Relaxed surfaces of InAlGa2O6 (P-1)

Miller indices refer to the conventional cell with roughly a = 6.4 Å, b = 6.2 Å, c = 5.9 Å, alpha = 90.0°, beta = 102.9°, gamma = 76.1°. A slab's termination, or an adsorbate's site, needn't be the most stable one. Unless it was free, the lattice is the bulk crystal's, which may come from another functional.

A (100) slab (4 Al, 8 Ga, 4 In and 24 O atoms), relaxed in r2SCAN:
40
Lattice="5.8285 0 0 -0.015 6.2245 0 0 0 24.7957" pbc="T T F"
O 3.116 0.161 7.317
O 5.655 0.16 7.347
O 3.101 2.949 7.314
O 5.647 2.95 7.327
In 4.371 4.665 7.412
Al 4.377 1.56 7.681
Ga 1.48 0.022 8.188
Ga 1.461 3.092 8.184
O 1.496 1.558 9.195
O 1.457 4.669 9.226
O 4.374 1.562 9.539
O 4.298 4.653 9.49
Ga 4.35 3.154 10.536
Ga 4.374 6.176 10.475
Al 1.398 4.656 11.233
In 1.351 1.573 11.257
O 0.161 3.288 11.304
O 0.129 6.058 11.396
O 2.74 6.093 11.374
O 2.782 3.241 11.514
O 1.58 4.567 13.282
O 1.623 1.715 13.421
O 4.233 1.75 13.4
In 3.027 0.011 13.539
O 4.201 4.52 13.491
Al 2.964 3.152 13.563
Ga 5.817 1.632 14.321
Ga 0.012 4.653 14.26
O 0.004 0.021 15.257
O 0.064 3.155 15.306
O 2.882 0.025 15.601
O 2.906 3.139 15.57
Ga 2.898 1.562 16.608
Ga 2.901 4.715 16.612
Al 0.001 0.024 17.115
O 4.551 1.423 17.448
In 5.82 3.143 17.384
O 1.261 1.422 17.479
O 1.261 4.858 17.481
O 4.544 4.858 17.469
